Relaxed structures from a DFT study of Hf(NEt2)4 adsorbed on bare Ru(0001)

They can include metastable forms and reference structures, such as a clean host or a free molecule. Learned potentials proposed many of the starting structures, and made any amorphous part.

A slab (C16H40HfN4Ru100), relaxed in r2SCAN+rVV10 with the first 50 atoms held:
161
Lattice="13.485 0 0 -6.7425 11.6784 0 0 0 30" pbc="T T F"
Ru 0 1.557 5
Ru 2.697 1.557 5
Ru 5.394 1.557 5
Ru 8.091 1.557 5
Ru 10.788 1.557 5
Ru -1.349 3.893 5
Ru 1.349 3.893 5
Ru 4.045 3.893 5
Ru 6.742 3.893 5
Ru 9.44 3.893 5
Ru -2.697 6.229 5
Ru 0 6.229 5
Ru 2.697 6.229 5
Ru 5.394 6.229 5
Ru 8.091 6.229 5
Ru -4.045 8.564 5
Ru -1.349 8.564 5
Ru 1.349 8.564 5
Ru 4.045 8.564 5
Ru 6.742 8.564 5
Ru -5.394 10.9 5
Ru -2.697 10.9 5
Ru 0 10.9 5
Ru 2.697 10.9 5
Ru 5.394 10.9 5
Ru 1.349 0.779 7.126
Ru 4.045 0.779 7.126
Ru 6.742 0.779 7.126
Ru 9.44 0.779 7.126
Ru 12.136 0.779 7.126
Ru 0 3.114 7.126
Ru 2.697 3.114 7.126
Ru 5.394 3.114 7.126
Ru 8.091 3.114 7.126
Ru 10.788 3.114 7.126
Ru -1.349 5.45 7.126
Ru 1.349 5.45 7.126
Ru 4.045 5.45 7.126
Ru 6.742 5.45 7.126
Ru 9.44 5.45 7.126
Ru -2.697 7.786 7.126
Ru 0 7.786 7.126
Ru 2.697 7.786 7.126
Ru 5.394 7.786 7.126
Ru 8.091 7.786 7.126
Ru -4.045 10.121 7.126
Ru -1.349 10.121 7.126
Ru 1.349 10.121 7.126
Ru 4.045 10.121 7.126
Ru 6.742 10.121 7.126
Ru -0.002 1.556 9.248
Ru 2.699 1.556 9.245
Ru 10.787 1.559 9.242
Ru -1.352 3.892 9.25
Ru 1.346 3.892 9.247
Ru 4.036 3.899 9.246
Ru 6.745 3.894 9.245
Ru -0.001 6.23 9.248
Ru 2.699 6.225 9.248
Ru 5.396 6.226 9.24
Ru 8.089 6.228 9.247
Ru -4.042 8.558 9.24
Ru 4.042 8.561 9.232
Ru 6.745 8.567 9.233
Ru -5.405 10.902 9.249
Ru 5.395 1.539 9.271
Ru 8.081 1.536 9.264
Ru 9.444 3.9 9.252
Ru -2.699 6.227 9.259
Ru -1.337 8.586 9.268
Ru 1.338 8.58 9.251
Ru -2.679 10.904 9.274
Ru 0.002 10.902 9.324
Ru 2.677 10.907 9.258
Ru 5.401 10.896 9.253
Ru 1.342 0.795 11.294
Ru 4.006 0.793 11.299
Ru 9.466 0.782 11.286
Ru 12.153 0.789 11.291
Ru -0.001 3.111 11.303
Ru 2.667 3.114 11.291
Ru 5.364 3.144 11.296
Ru 8.117 3.14 11.296
Ru 10.813 3.119 11.291
Ru -1.343 5.435 11.297
Ru 1.348 5.436 11.292
Ru 4.03 5.472 11.29
Ru 6.747 5.481 11.285
Ru 9.444 5.461 11.303
Ru -2.703 7.748 11.295
Ru 2.721 7.747 11.262
Ru 0.009 7.755 11.291
Ru 5.412 7.766 11.289
Ru 8.073 7.759 11.287
Ru -4.081 10.122 11.284
Ru 4.08 10.108 11.283
Ru 6.732 10.123 11.29
Ru 6.718 0.873 11.479
Ru -1.414 10.094 11.475
Ru 1.448 10.06 11.493
H 4.688 3.386 13.167
H -4.465 9.501 13.159
H 4.063 9.749 13.241
H 7.893 3.227 13.287
H 8.912 1.764 13.437
H 1.049 7.8 13.371
H 10.293 0.488 13.556
H -2.734 8.036 13.588
N 6.876 1.389 13.679
H -0.992 7.95 13.675
N 1.943 9.698 13.676
N -1.74 9.908 13.7
H -2.951 11.617 13.722
C 8.039 2.257 13.863
Hf 0.186 10.916 13.886
C 3.319 10.06 14.039
C 5.298 3.346 14.106
H 6.106 4.074 14.057
H 3.424 7.274 14.062
C -1.846 8.488 14.089
C -4.267 10.012 14.132
C 1.53 8.348 14.2
C -2.901 10.658 14.249
H 4.876 1.283 14.307
H -5.046 10.763 14.265
C 5.736 1.939 14.445
C 3.58 11.496 14.425
H 4.572 3.697 14.846
C 2.591 7.412 14.76
H 4.596 11.581 14.818
H 2.122 6.434 14.893
H -4.428 9.206 14.851
H 3.656 9.424 14.859
H 0.759 8.492 14.969
H 9.623 0.168 15.185
H 9.361 3.203 15.242
C 8.391 2.704 15.277
H -2.736 10.865 15.312
H 6 1.912 15.507
C -1.937 8.198 15.582
H 7.668 3.406 15.696
H -1.927 7.116 15.731
H 2.981 7.732 15.729
H 8.464 1.841 15.942
H -2.846 8.589 16.039
N 0.377 10.849 16.005
H -1.085 8.631 16.106
H 2.25 9.953 16.149
H 5.28 0.127 16.244
C 1.477 10.328 16.813
C -0.702 11.333 16.866
H 0.735 8.328 17.269
H -1.219 10.493 17.358
H 1.953 11.141 17.385
H 6.961 1.519 17.523
C 1.123 9.206 17.79
C 6.434 0.662 17.946
H 2.02 8.9 18.333
H 5.536 1.029 18.447
H 0.382 9.511 18.53
H 7.076 0.22 18.71

A slab (C16H40HfN4Ru100), relaxed in r2SCAN+rVV10 with the first 50 atoms held:
161
Lattice="13.485 0 0 -6.7425 11.6784 0 0 0 30" pbc="T T F"
Ru 0 1.557 5
Ru 2.697 1.557 5
Ru 5.394 1.557 5
Ru 8.091 1.557 5
Ru 10.788 1.557 5
Ru -1.349 3.893 5
Ru 1.349 3.893 5
Ru 4.045 3.893 5
Ru 6.742 3.893 5
Ru 9.44 3.893 5
Ru -2.697 6.229 5
Ru 0 6.229 5
Ru 2.697 6.229 5
Ru 5.394 6.229 5
Ru 8.091 6.229 5
Ru -4.045 8.564 5
Ru -1.349 8.564 5
Ru 1.349 8.564 5
Ru 4.045 8.564 5
Ru 6.742 8.564 5
Ru -5.394 10.9 5
Ru -2.697 10.9 5
Ru 0 10.9 5
Ru 2.697 10.9 5
Ru 5.394 10.9 5
Ru 1.349 0.779 7.126
Ru 4.045 0.779 7.126
Ru 6.742 0.779 7.126
Ru 9.44 0.779 7.126
Ru 12.136 0.779 7.126
Ru 0 3.114 7.126
Ru 2.697 3.114 7.126
Ru 5.394 3.114 7.126
Ru 8.091 3.114 7.126
Ru 10.788 3.114 7.126
Ru -1.349 5.45 7.126
Ru 1.349 5.45 7.126
Ru 4.045 5.45 7.126
Ru 6.742 5.45 7.126
Ru 9.44 5.45 7.126
Ru -2.697 7.786 7.126
Ru 0 7.786 7.126
Ru 2.697 7.786 7.126
Ru 5.394 7.786 7.126
Ru 8.091 7.786 7.126
Ru -4.045 10.121 7.126
Ru -1.349 10.121 7.126
Ru 1.349 10.121 7.126
Ru 4.045 10.121 7.126
Ru 6.742 10.121 7.126
Ru 0.006 1.551 9.248
Ru 2.696 1.559 9.235
Ru 8.088 1.558 9.234
Ru 10.786 1.557 9.248
Ru -1.35 3.905 9.233
Ru 4.046 3.893 9.246
Ru 6.739 3.894 9.243
Ru 9.44 3.897 9.243
Ru 2.697 6.225 9.249
Ru 5.392 6.226 9.24
Ru -5.4 10.907 9.244
Ru -2.692 10.899 9.249
Ru 2.701 10.903 9.243
Ru 5.392 10.895 9.249
Ru 5.394 1.56 9.25
Ru 1.347 3.899 9.251
Ru -2.675 6.24 9.288
Ru -0.016 6.242 9.289
Ru 8.095 6.229 9.255
Ru -1.349 8.546 9.286
Ru -4.036 8.555 9.262
Ru 1.336 8.559 9.261
Ru 4.049 8.562 9.254
Ru 6.744 8.558 9.255
Ru -0.008 10.897 9.253
Ru 1.349 0.79 11.286
Ru 4.06 0.793 11.294
Ru 6.724 0.802 11.292
Ru 9.453 0.803 11.284
Ru 12.135 0.752 11.289
Ru 0.003 3.08 11.287
Ru 2.712 3.108 11.295
Ru 5.396 3.115 11.301
Ru 8.081 3.109 11.293
Ru 10.768 3.075 11.262
Ru 1.388 5.411 11.284
Ru 4.061 5.431 11.294
Ru 6.734 5.439 11.3
Ru 9.407 5.42 11.288
Ru 2.739 7.779 11.296
Ru 5.406 7.778 11.302
Ru 8.054 7.777 11.296
Ru 4.079 10.136 11.287
Ru 6.71 10.129 11.288
Ru -4.061 10.152 11.285
Ru -1.35 10.17 11.294
Ru 1.364 10.159 11.301
Ru -1.353 5.375 11.485
Ru -2.733 7.825 11.473
Ru 0.048 7.843 11.477
H -0.347 2.915 13.239
H -4.772 10.202 13.164
H 1.262 10.853 13.173
H 9.965 4.575 13.326
H 2.675 7.948 13.291
H 1.873 6.356 13.432
H 1.515 4.515 13.626
H 8.293 8.004 13.581
N -1.431 4.734 13.68
H 9.054 6.432 13.663
N -3.074 8.028 13.702
N 0.576 7.965 13.694
H -2.171 9.917 13.695
Hf -1.255 6.851 13.915
C 1.894 7.356 13.866
C -0.455 3.7 14.048
H 2.567 9.923 14.021
H 10.632 2.27 14.092
C 9.113 7.438 14.082
C -4.21 10.29 14.126
C 1.544 10.288 14.1
C 10.664 4.447 14.174
C -2.98 9.412 14.237
H -3.929 11.338 14.237
H -0.467 9.673 14.329
C 0.92 4.161 14.474
C 0.521 9.232 14.456
H -0.868 3.085 14.849
C 10.348 3.083 14.769
H 1.529 11.088 14.847
H 9.263 3.03 14.892
H 1.469 3.307 14.879
H 10.392 5.212 14.916
H -4.98 10.052 14.863
H 0.868 4.936 15.241
H 3.358 6.63 15.234
C 2.463 7.253 15.276
H -2.706 9.38 15.297
H 0.638 8.99 15.517
C 8.81 7.375 15.574
H 10.806 2.919 15.746
H 7.864 6.848 15.719
H 2.747 8.221 15.691
H 1.74 6.784 15.946
N -1.226 6.648 16.027
H -4.769 8.36 16.031
H -3.889 6.835 16.101
H -1.101 4.576 16.171
H -1.277 8.722 16.256
C -1.16 5.433 16.836
C -1.33 7.831 16.882
H 10.21 5.106 17.254
H -0.228 5.413 17.423
H -2.32 7.881 17.365
H 0.742 7.92 17.553
C -2.33 5.199 17.793
C -0.266 7.974 17.97
H -2.168 4.269 18.344
H -2.439 5.999 18.526
H -0.377 8.942 18.463
H -0.352 7.203 18.736

A slab (C16H40HfN4Ru100), relaxed in r2SCAN+rVV10 with the first 50 atoms held:
161
Lattice="13.485 0 0 -6.7425 11.6784 0 0 0 30" pbc="T T F"
Ru 0 1.557 5
Ru 2.697 1.557 5
Ru 5.394 1.557 5
Ru 8.091 1.557 5
Ru 10.788 1.557 5
Ru -1.349 3.893 5
Ru 1.349 3.893 5
Ru 4.045 3.893 5
Ru 6.742 3.893 5
Ru 9.44 3.893 5
Ru -2.697 6.229 5
Ru 0 6.229 5
Ru 2.697 6.229 5
Ru 5.394 6.229 5
Ru 8.091 6.229 5
Ru -4.045 8.564 5
Ru -1.349 8.564 5
Ru 1.349 8.564 5
Ru 4.045 8.564 5
Ru 6.742 8.564 5
Ru -5.394 10.9 5
Ru -2.697 10.9 5
Ru 0 10.9 5
Ru 2.697 10.9 5
Ru 5.394 10.9 5
Ru 1.349 0.779 7.126
Ru 4.045 0.779 7.126
Ru 6.742 0.779 7.126
Ru 9.44 0.779 7.126
Ru 12.136 0.779 7.126
Ru 0 3.114 7.126
Ru 2.697 3.114 7.126
Ru 5.394 3.114 7.126
Ru 8.091 3.114 7.126
Ru 10.788 3.114 7.126
Ru -1.349 5.45 7.126
Ru 1.349 5.45 7.126
Ru 4.045 5.45 7.126
Ru 6.742 5.45 7.126
Ru 9.44 5.45 7.126
Ru -2.697 7.786 7.126
Ru 0 7.786 7.126
Ru 2.697 7.786 7.126
Ru 5.394 7.786 7.126
Ru 8.091 7.786 7.126
Ru -4.045 10.121 7.126
Ru -1.349 10.121 7.126
Ru 1.349 10.121 7.126
Ru 4.045 10.121 7.126
Ru 6.742 10.121 7.126
Ru 5.394 1.555 9.239
Ru 6.732 3.894 9.247
Ru 0.008 6.231 9.243
Ru 8.095 6.223 9.246
Ru -1.349 8.561 9.243
Ru 1.345 8.563 9.241
Ru 6.744 8.561 9.249
Ru -5.393 10.902 9.25
Ru -2.696 10.902 9.243
Ru 0.001 10.901 9.25
Ru 2.694 10.901 9.247
Ru 5.399 10.912 9.243
Ru -0.011 1.574 9.306
Ru 2.692 1.554 9.262
Ru 8.09 1.557 9.252
Ru 10.808 1.56 9.266
Ru -1.355 3.868 9.268
Ru 1.332 3.879 9.252
Ru 4.05 3.89 9.254
Ru 9.444 3.893 9.254
Ru -2.711 6.234 9.251
Ru 2.701 6.232 9.252
Ru 5.397 6.23 9.255
Ru -4.041 8.568 9.252
Ru 4.043 8.561 9.258
Ru 1.386 0.755 11.306
Ru 4.074 0.762 11.296
Ru 6.74 0.755 11.291
Ru 9.403 0.788 11.283
Ru 2.732 3.105 11.299
Ru 5.382 3.114 11.289
Ru 8.088 3.125 11.315
Ru 10.767 3.083 11.328
Ru -1.367 5.477 11.288
Ru 1.396 5.467 11.282
Ru 4.071 5.464 11.291
Ru 6.738 5.466 11.297
Ru 9.427 5.465 11.292
Ru 5.401 7.746 11.296
Ru -2.71 7.806 11.3
Ru 0.013 7.82 11.293
Ru 2.692 7.782 11.3
Ru 8.104 7.766 11.303
Ru -4.023 10.114 11.29
Ru -1.347 10.119 11.303
Ru 1.327 10.111 11.294
Ru 4.027 10.105 11.299
Ru 6.778 10.083 11.281
Ru 12.158 0.733 11.473
Ru -0.064 3.192 11.514
H -0.723 5.825 12.992
H 4.519 9.923 13.185
H 2.422 2.654 13.275
H 1.638 5.187 13.324
H 6.76 10.098 13.323
H 1.331 0.767 13.395
H 8.163 3.56 13.352
H 3.414 11.367 13.364
N 12.193 0.063 13.71
N -0.025 3.913 13.697
H -1.988 4.692 13.701
H 9.104 1.233 13.755
C -0.957 5.046 13.817
C 4.277 10.857 13.799
H 6.962 2.296 13.854
C 1.312 4.383 14.05
Hf 12.135 2.196 14.13
C 2.392 3.343 14.149
C 6.632 10.946 14.061
C 1.186 0.021 14.205
C 7.832 2.874 14.171
H -4.705 11.017 14.173
H 3.369 3.816 14.251
C 8.977 1.962 14.568
N 10.241 2.639 14.793
H 3.057 9.521 14.903
H 2.229 2.674 14.996
H 7.515 3.56 14.96
H 1.282 4.937 14.994
C -0.853 5.967 15.036
H -0.009 6.654 14.954
H 6.442 10.401 14.994
H 1.205 0.606 15.125
H -1.762 6.57 15.075
C 3.819 10.27 15.133
H 9.591 4.598 15.251
H 8.68 1.381 15.455
C 10.121 3.757 15.728
H 4.615 9.773 15.689
H 3.358 11.029 15.766
H -2.359 4.12 15.946
H -0.764 5.409 15.97
N -0.55 2.064 16.066
H 11.695 0.407 16.238
H 0.703 3.704 16.238
C 12.334 1.009 16.881
C 0.343 2.891 16.86
H 8.402 3.159 16.944
H -6.202 11.299 16.918
C 9.452 3.429 17.061
H 1.241 2.326 17.165
C 13.311 0.078 17.603
H 11.66 1.436 17.637
H 9.961 2.603 17.558
H 9.496 4.302 17.716
H -1.195 4.048 17.88
C -0.278 3.503 18.117
H 6.012 10.955 18.095
H 0.394 0.601 18.374
H 0.426 4.201 18.574
H -0.527 2.752 18.868

The free adsorbate (C16H40HfN4), relaxed in r2SCAN+rVV10:
61
C16H40HfN4
Hf 0.181 -0.116 -0.131
C -3.343 0.298 -2.271
C -2.694 -0.1 -0.948
N -1.46 -0.865 -1.08
C -1.574 -2.106 -1.828
C -2.499 -3.137 -1.186
H -2.625 0.813 -2.912
H -3.719 -0.571 -2.813
H -4.188 0.965 -2.092
H -2.461 0.816 -0.387
H -3.435 -0.64 -0.336
H -1.909 -1.914 -2.857
H -0.571 -2.534 -1.919
H -2.183 -3.346 -0.161
H -3.532 -2.788 -1.153
H -2.484 -4.071 -1.751
C 2.79 -3.044 0.678
C 1.682 -2.545 -0.247
N 1.836 -1.169 -0.706
C 3.042 -0.961 -1.48
C 3.06 0.397 -2.153
H 2.54 -4.029 1.079
H 2.934 -2.358 1.515
H 3.737 -3.134 0.146
H 1.603 -3.229 -1.109
H 0.72 -2.631 0.289
H 3.126 -1.751 -2.245
H 3.938 -1.056 -0.849
H 2.988 1.195 -1.412
H 2.215 0.502 -2.838
H 3.98 0.535 -2.723
C -0.8 3.772 0.71
C 0.448 2.93 0.458
N 0.271 1.882 -0.537
C -0.107 2.355 -1.865
C 0.842 3.381 -2.477
H -1.085 4.35 -0.171
H -1.644 3.132 0.979
H -0.63 4.477 1.526
H 0.745 2.451 1.395
H 1.279 3.596 0.18
H -1.124 2.78 -1.86
H -0.159 1.482 -2.529
H 1.867 3.009 -2.49
H 0.543 3.604 -3.503
H 0.831 4.32 -1.921
C -1.654 0.784 3.528
C -1.366 -0.355 2.554
N -0.075 -0.26 1.889
C 1.076 -0.258 2.781
C 1.173 -1.478 3.694
H -0.974 0.768 4.382
H -2.672 0.705 3.917
H -1.548 1.75 3.031
H -1.468 -1.315 3.084
H -2.141 -0.366 1.78
H 1.094 0.651 3.401
H 1.979 -0.207 2.158
H 2.121 -1.474 4.237
H 1.112 -2.401 3.114
H 0.37 -1.491 4.433

A slab (C16H40HfN4Ru100), relaxed in rev-vdW-DF2 with the first 50 atoms held:
161
Lattice="13.5565 0 0 -6.7782 11.7403 0 0 0 30.159" pbc="T T F"
Ru 0 1.565 5.027
Ru 2.711 1.565 5.027
Ru 5.423 1.565 5.027
Ru 8.134 1.565 5.027
Ru 10.845 1.565 5.027
Ru -1.356 3.914 5.027
Ru 1.356 3.914 5.027
Ru 4.066 3.914 5.027
Ru 6.778 3.914 5.027
Ru 9.49 3.914 5.027
Ru -2.711 6.262 5.027
Ru 0 6.262 5.027
Ru 2.711 6.262 5.027
Ru 5.423 6.262 5.027
Ru 8.134 6.262 5.027
Ru -4.066 8.609 5.027
Ru -1.356 8.609 5.027
Ru 1.356 8.609 5.027
Ru 4.066 8.609 5.027
Ru 6.778 8.609 5.027
Ru -5.423 10.958 5.027
Ru -2.711 10.958 5.027
Ru 0 10.958 5.027
Ru 2.711 10.958 5.027
Ru 5.423 10.958 5.027
Ru 1.356 0.783 7.164
Ru 4.066 0.783 7.164
Ru 6.778 0.783 7.164
Ru 9.49 0.783 7.164
Ru 12.2 0.783 7.164
Ru 0 3.131 7.164
Ru 2.711 3.131 7.164
Ru 5.423 3.131 7.164
Ru 8.134 3.131 7.164
Ru 10.845 3.131 7.164
Ru -1.356 5.479 7.164
Ru 1.356 5.479 7.164
Ru 4.066 5.479 7.164
Ru 6.778 5.479 7.164
Ru 9.49 5.479 7.164
Ru -2.711 7.827 7.164
Ru 0 7.827 7.164
Ru 2.711 7.827 7.164
Ru 5.423 7.827 7.164
Ru 8.134 7.827 7.164
Ru -4.066 10.175 7.164
Ru -1.356 10.175 7.164
Ru 1.356 10.175 7.164
Ru 4.066 10.175 7.164
Ru 6.778 10.175 7.164
Ru 5.425 1.547 9.319
Ru 8.123 1.544 9.314
Ru -0.003 1.566 9.294
Ru 2.714 1.564 9.294
Ru 10.842 1.567 9.291
Ru -1.359 3.913 9.297
Ru 1.353 3.913 9.293
Ru 4.057 3.919 9.294
Ru 6.78 3.916 9.292
Ru 9.494 3.92 9.3
Ru -2.713 6.261 9.305
Ru -0.002 6.264 9.296
Ru 2.713 6.258 9.294
Ru 5.425 6.26 9.287
Ru 8.132 6.261 9.293
Ru -4.064 8.604 9.289
Ru -1.344 8.632 9.317
Ru 1.344 8.626 9.301
Ru 4.064 8.606 9.279
Ru 6.781 8.612 9.282
Ru -5.434 10.96 9.297
Ru -2.692 10.962 9.322
Ru 2.69 10.966 9.307
Ru 5.43 10.955 9.299
Ru 0.002 10.96 9.377
Ru 9.516 0.786 11.35
Ru 6.781 5.508 11.347
Ru 2.737 7.788 11.32
Ru 8.116 7.805 11.349
Ru -4.103 10.175 11.341
Ru 4.102 10.163 11.341
Ru 1.349 0.798 11.355
Ru 4.029 0.798 11.361
Ru 12.214 0.792 11.352
Ru -0.001 3.129 11.363
Ru 2.684 3.131 11.353
Ru 10.867 3.135 11.352
Ru 5.395 3.162 11.352
Ru 8.156 3.16 11.355
Ru -1.352 5.466 11.358
Ru 1.355 5.467 11.352
Ru 4.053 5.501 11.35
Ru 9.493 5.49 11.364
Ru -2.723 7.791 11.354
Ru 0.008 7.796 11.354
Ru 5.438 7.81 11.35
Ru 6.769 10.175 11.351
Ru 6.752 0.876 11.547
Ru -1.422 10.149 11.543
Ru 1.453 10.116 11.56
H 4.769 3.477 13.26
H -4.527 9.617 13.262
H 4.07 9.797 13.311
H 7.953 3.22 13.366
H 1.026 7.852 13.444
H 8.953 1.732 13.522
H 10.358 0.475 13.668
H -1.008 7.991 13.74
H -2.761 8.088 13.657
N 6.9 1.393 13.763
N 1.947 9.745 13.761
N -1.75 9.96 13.781
H -2.958 11.683 13.794
C 8.082 2.244 13.953
Hf 0.186 10.97 13.974
H 3.405 7.279 14.114
C 3.331 10.098 14.128
C 5.352 3.389 14.22
H 6.18 4.109 14.209
C -1.863 8.534 14.166
C 1.524 8.39 14.281
C -4.284 10.086 14.253
C -2.907 10.723 14.338
H 4.878 1.323 14.356
H -5.054 10.848 14.436
C 5.757 1.959 14.525
C 3.61 11.531 14.534
C 2.579 7.433 14.829
H 3.67 9.44 14.942
H 4.638 11.597 14.925
H 4.611 3.728 14.964
H 2.091 6.455 14.969
H -4.43 9.256 14.961
H 0.754 8.539 15.062
H 9.696 0.143 15.311
H 9.42 3.193 15.33
C 8.441 2.691 15.371
H -2.723 10.945 15.403
H 6.008 1.902 15.597
C -1.951 8.227 15.661
H 7.718 3.4 15.797
H -1.951 7.135 15.796
H 2.991 7.744 15.8
H 8.52 1.823 16.041
H -2.861 8.623 16.131
N 0.375 10.902 16.105
H -1.087 8.646 16.192
H 2.251 9.985 16.245
H 5.306 0.13 16.351
C 1.476 10.368 16.915
C -0.703 11.394 16.974
H 0.714 8.364 17.38
H -1.223 10.548 17.473
H 1.964 11.183 17.49
H 6.993 1.534 17.628
C 1.118 9.246 17.899
C 6.474 0.665 18.056
H 2.025 8.931 18.436
H 5.57 1.026 18.568
H 0.382 9.56 18.653
H 7.13 0.225 18.82

A slab (C16H40HfN4Ru100), relaxed in vdW-DF2 with the first 50 atoms held:
161
Lattice="13.9732 0 0 -6.9866 12.1011 0 0 0 31.086" pbc="T T F"
Ru 0 1.613 5.181
Ru 2.795 1.613 5.181
Ru 5.589 1.613 5.181
Ru 8.384 1.613 5.181
Ru 11.178 1.613 5.181
Ru -1.398 4.034 5.181
Ru 1.398 4.034 5.181
Ru 4.191 4.034 5.181
Ru 6.986 4.034 5.181
Ru 9.782 4.034 5.181
Ru -2.795 6.455 5.181
Ru 0 6.455 5.181
Ru 2.795 6.455 5.181
Ru 5.589 6.455 5.181
Ru 8.384 6.455 5.181
Ru -4.191 8.874 5.181
Ru -1.398 8.874 5.181
Ru 1.398 8.874 5.181
Ru 4.191 8.874 5.181
Ru 6.986 8.874 5.181
Ru -5.589 11.295 5.181
Ru -2.795 11.295 5.181
Ru 0 11.295 5.181
Ru 2.795 11.295 5.181
Ru 5.589 11.295 5.181
Ru 1.398 0.807 7.384
Ru 4.191 0.807 7.384
Ru 6.986 0.807 7.384
Ru 9.782 0.807 7.384
Ru 12.575 0.807 7.384
Ru 0 3.227 7.384
Ru 2.795 3.227 7.384
Ru 5.589 3.227 7.384
Ru 8.384 3.227 7.384
Ru 11.178 3.227 7.384
Ru -1.398 5.647 7.384
Ru 1.398 5.647 7.384
Ru 4.191 5.647 7.384
Ru 6.986 5.647 7.384
Ru 9.782 5.647 7.384
Ru -2.795 8.068 7.384
Ru 0 8.068 7.384
Ru 2.795 8.068 7.384
Ru 5.589 8.068 7.384
Ru 8.384 8.068 7.384
Ru -4.191 10.487 7.384
Ru -1.398 10.487 7.384
Ru 1.398 10.487 7.384
Ru 4.191 10.487 7.384
Ru 6.986 10.487 7.384
Ru -0.004 1.616 9.579
Ru 2.795 1.614 9.582
Ru 5.596 1.591 9.605
Ru 8.365 1.591 9.608
Ru 11.174 1.616 9.581
Ru -1.402 4.035 9.579
Ru 1.392 4.034 9.577
Ru 4.183 4.04 9.579
Ru 6.987 4.036 9.57
Ru 9.782 4.039 9.584
Ru 2.794 6.449 9.578
Ru -2.797 6.454 9.585
Ru -0.004 6.457 9.581
Ru 5.588 6.455 9.57
Ru 8.381 6.456 9.576
Ru -4.192 8.87 9.569
Ru -1.388 8.904 9.607
Ru 1.382 8.899 9.593
Ru 4.189 8.873 9.562
Ru 6.986 8.877 9.567
Ru -5.601 11.299 9.58
Ru -2.771 11.298 9.608
Ru 2.764 11.3 9.6
Ru 5.593 11.294 9.582
Ru 0 11.298 9.698
Ru 1.388 0.82 11.701
Ru 4.156 0.829 11.705
Ru 9.803 0.821 11.696
Ru 12.585 0.816 11.697
Ru -0.004 3.228 11.708
Ru 2.778 3.228 11.701
Ru 11.187 3.23 11.701
Ru 5.567 3.259 11.679
Ru 8.402 3.268 11.686
Ru -1.396 5.64 11.704
Ru 1.394 5.639 11.698
Ru 4.182 5.662 11.697
Ru 6.989 5.67 11.692
Ru 9.778 5.655 11.71
Ru -2.815 8.033 11.689
Ru 0.002 8.034 11.695
Ru 2.819 8.033 11.662
Ru 5.6 8.056 11.695
Ru 8.368 8.052 11.693
Ru -4.229 10.485 11.675
Ru 4.227 10.477 11.677
Ru 6.977 10.489 11.697
Ru 6.962 0.91 11.946
Ru 1.489 10.435 11.947
Ru -1.473 10.461 11.933
H 5.5 3.821 13.885
H -4.638 10.038 13.857
H 4.052 10.092 13.881
H 1.01 8.189 14.005
H 10.557 0.428 14.227
H 9.097 1.724 14.21
H 8.146 3.184 14.158
H -1.062 8.293 14.327
H -2.796 8.395 14.268
N 7.033 1.38 14.388
N 1.956 10.072 14.354
N -1.795 10.274 14.378
H -3.036 11.986 14.36
H 3.438 7.562 14.527
Hf 0.159 11.294 14.574
H 4.937 1.481 14.663
C 8.247 2.213 14.675
C 3.379 10.403 14.708
C 1.553 8.664 14.826
C -1.908 8.821 14.76
C 5.59 3.495 14.929
C -4.37 10.396 14.861
C -2.982 11.052 14.918
C 5.817 1.981 15.061
H -5.118 11.144 15.137
C 3.705 11.852 15.072
C 2.646 7.672 15.272
H 4.765 11.907 15.341
H 4.641 3.746 15.411
H 6.378 4.096 15.384
H 2.169 6.694 15.386
H -4.474 9.541 15.529
H 3.693 9.78 15.546
H 0.849 8.769 15.658
H 10.107 0.107 15.92
H -2.802 11.303 15.966
H 5.87 1.76 16.132
C 8.594 2.494 16.153
H 9.546 3.031 16.181
H 3.095 7.937 16.231
C -1.976 8.494 16.268
H -2.045 7.408 16.38
H 8.701 1.569 16.719
H 7.849 3.115 16.652
N 0.329 11.211 16.732
H -1.086 8.84 16.788
H -2.846 8.934 16.757
H 2.246 10.362 16.873
H 5.433 0.015 17.005
C 1.467 10.704 17.544
C -0.778 11.664 17.619
H 0.775 8.666 17.997
H -1.256 10.8 18.106
H 1.914 11.525 18.125
H 7.021 1.489 18.305
C 1.155 9.544 18.523
C 6.566 0.59 18.722
H 2.076 9.255 19.037
H 5.649 0.883 19.241
H 0.427 9.822 19.287
H 7.248 0.181 19.469
